Relaxed structures: Fm-3m MgO(100) on Fd-3m ZnRh2O4(100)

4 cells of MgO(100) on 1 of ZnRh2O4(100), with [01-1] along [011]; the film is strained by +1.6% and +1.6% in the plane and −0.6% along its normal. The learned potential PET-MAD placed the film on the substrate, for up to three pairs of terminations. DFT then relaxed up to 6 Å on each side of the interface, with the rest of the substrate held and the rest of the film rigid, and the same atoms of each slab alone.

The interface (36 Mg, 80 O, 22 Rh and 11 Zn atoms), relaxed in r2SCAN+rVV10:
149
Lattice="6.0143 0 0 0 6.0143 0 0 0 56" pbc="T T F"
O 1.665 3.435 6.843
Rh 0.313 4.628 7.188
O 4.829 5.679 7.296
Zn 2.681 2.93 8.293
O 6.008 1.282 9.217
O 0.009 4.556 9.18
Rh 1.445 5.937 9.213
Rh 4.527 5.96 9.167
O 2.981 1.316 9.255
O 2.994 4.582 9.315
Zn 5.99 2.848 10.3
O 1.644 0.003 11.27
O 4.38 0.005 11.265
Rh 3.003 1.497 11.326
Rh 3.007 4.51 11.337
O 1.618 3.003 11.417
O 4.376 3.005 11.42
Zn 6.002 0 12.387
O 3.007 1.62 13.374
O 3.007 4.395 13.374
O 0 1.62 13.538
Rh 1.504 3.007 13.456
Rh 4.511 3.007 13.456
O 0 4.395 13.538
Zn 3.007 0 14.519
O 1.388 3.007 15.5
O 4.627 3.007 15.5
Rh 0 1.504 15.582
Rh 0 4.511 15.582
O 1.388 0 15.664
O 4.627 0 15.664
Zn 3.007 3.007 16.645
O 0 1.388 17.627
O 0 4.627 17.627
Rh 1.504 0 17.709
Rh 4.511 0 17.709
O 3.007 1.388 17.791
O 3.007 4.627 17.791
Zn 0 3.007 18.772
O 1.62 0 19.753
O 4.395 0 19.753
Rh 3.007 1.504 19.835
Rh 3.007 4.511 19.835
O 1.62 3.007 19.917
O 4.395 3.007 19.917
Zn 0 0 20.898
O 3.007 1.62 21.88
O 3.007 4.395 21.88
O 0 1.62 22.044
Rh 1.504 3.007 21.962
Rh 4.511 3.007 21.962
O 0 4.395 22.044
Zn 3.007 0 23.025
O 1.388 3.007 24.006
O 4.627 3.007 24.006
Rh 0 1.504 24.088
Rh 0 4.511 24.088
O 1.388 0 24.17
O 4.627 0 24.17
Zn 3.005 2.989 25.164
O 0.007 1.363 26.119
O 0.009 4.626 26.13
Rh 1.519 6.01 26.214
Rh 4.518 6.013 26.211
O 3.015 1.372 26.298
O 3.01 4.644 26.301
Zn 0.116 2.977 27.242
O 4.439 6.005 28.236
O 1.744 2.972 28.256
Rh 3.1 4.426 28.322
O 1.699 5.991 28.261
Rh 3.051 1.505 28.38
O 4.467 2.987 28.35
Zn 0.089 5.643 29.157
O 3.25 1.697 30.277
Rh 4.437 3.134 30.392
O 5.734 4.484 30.518
Mg 2.902 1.548 32.44
O 4.425 3.104 32.434
O 1.444 0.101 32.545
Mg 6.003 4.653 32.498
O 4.449 0.117 32.569
Mg 5.996 1.565 32.593
O 1.446 3.088 32.562
Mg 2.905 4.644 32.555
Mg 1.449 0.1 34.628
Mg 4.444 0.101 34.612
O 2.953 1.609 34.619
O 5.942 1.613 34.629
Mg 1.449 3.1 34.61
Mg 4.441 3.104 34.635
O 2.954 4.6 34.619
O 5.944 4.599 34.613
O 1.441 0.097 36.699
O 4.449 0.097 36.704
Mg 2.946 1.602 36.7
Mg 5.951 1.603 36.705
O 1.442 3.105 36.704
O 4.448 3.106 36.708
Mg 2.946 4.607 36.705
Mg 5.952 4.607 36.698
Mg 1.442 0.097 38.785
Mg 4.449 0.097 38.785
O 2.945 1.601 38.785
O 5.952 1.601 38.785
Mg 1.442 3.105 38.785
Mg 4.449 3.105 38.785
O 2.945 4.608 38.785
O 5.952 4.608 38.785
O 1.442 0.097 40.864
O 4.449 0.097 40.864
Mg 2.945 1.601 40.864
Mg 5.952 1.601 40.864
O 1.442 3.105 40.864
O 4.449 3.105 40.864
Mg 2.945 4.608 40.864
Mg 5.952 4.608 40.864
Mg 1.442 0.097 42.943
Mg 4.449 0.097 42.943
O 2.945 1.601 42.943
O 5.952 1.601 42.943
Mg 1.442 3.105 42.943
Mg 4.449 3.105 42.943
O 2.945 4.608 42.943
O 5.952 4.608 42.943
O 1.44 0.097 45.008
O 4.447 0.097 45.008
Mg 2.942 1.601 45.024
Mg 5.95 1.601 45.024
O 1.44 3.104 45.008
O 4.447 3.104 45.008
Mg 2.942 4.608 45.024
Mg 5.95 4.608 45.024
Mg 1.44 0.098 47.103
Mg 4.447 0.098 47.103
O 2.942 1.6 47.084
O 5.949 1.6 47.084
Mg 1.44 3.105 47.103
Mg 4.447 3.105 47.103
O 2.942 4.607 47.084
O 5.949 4.607 47.084
O 1.44 0.097 49.193
O 4.447 0.097 49.193
Mg 2.943 1.601 49.173
Mg 5.95 1.601 49.173
O 1.44 3.104 49.193
O 4.447 3.104 49.193
Mg 2.943 4.608 49.173
Mg 5.95 4.608 49.173

The strained slab of Fm-3m MgO(100) alone (36 Mg and 36 O atoms), relaxed in r2SCAN+rVV10:
72
Lattice="6.0143 0 0 0 6.0143 0 0 0 30.24" pbc="T T F"
O 1.446 0.086 6.772
O 4.453 0.086 6.772
Mg 2.949 1.589 6.814
Mg 5.956 1.589 6.814
O 1.446 3.093 6.772
O 4.453 3.093 6.772
Mg 2.949 4.596 6.814
Mg 5.956 4.596 6.814
Mg 1.446 0.086 8.873
Mg 4.453 0.086 8.873
O 2.949 1.589 8.881
O 5.956 1.589 8.881
Mg 1.446 3.093 8.873
Mg 4.453 3.093 8.873
O 2.949 4.596 8.881
O 5.956 4.596 8.881
O 1.446 0.086 10.959
O 4.453 0.086 10.959
Mg 2.949 1.589 10.96
Mg 5.956 1.589 10.96
O 1.446 3.093 10.959
O 4.453 3.093 10.959
Mg 2.949 4.596 10.96
Mg 5.956 4.596 10.96
Mg 1.446 0.085 13.041
Mg 4.453 0.085 13.041
O 2.95 1.589 13.041
O 5.957 1.589 13.041
Mg 1.446 3.093 13.041
Mg 4.453 3.093 13.041
O 2.95 4.596 13.041
O 5.957 4.596 13.041
O 1.446 0.085 15.12
O 4.453 0.085 15.12
Mg 2.95 1.589 15.12
Mg 5.957 1.589 15.12
O 1.446 3.093 15.12
O 4.453 3.093 15.12
Mg 2.95 4.596 15.12
Mg 5.957 4.596 15.12
Mg 1.446 0.085 17.199
Mg 4.453 0.085 17.199
O 2.95 1.589 17.199
O 5.957 1.589 17.199
Mg 1.446 3.093 17.199
Mg 4.453 3.093 17.199
O 2.95 4.596 17.199
O 5.957 4.596 17.199
O 1.444 0.085 19.265
O 4.451 0.085 19.265
Mg 2.947 1.589 19.28
Mg 5.954 1.589 19.28
O 1.444 3.092 19.265
O 4.451 3.092 19.265
Mg 2.947 4.596 19.28
Mg 5.954 4.596 19.28
O 2.947 1.588 21.341
O 5.954 1.588 21.341
O 2.947 4.596 21.341
O 5.954 4.596 21.341
Mg 1.444 0.086 21.359
Mg 4.451 0.086 21.359
Mg 1.444 3.093 21.359
Mg 4.451 3.093 21.359
O 1.444 0.085 23.45
O 4.451 0.085 23.45
Mg 2.947 1.589 23.429
Mg 5.954 1.589 23.429
O 1.444 3.092 23.45
O 4.451 3.092 23.45
Mg 2.947 4.596 23.429
Mg 5.954 4.596 23.429
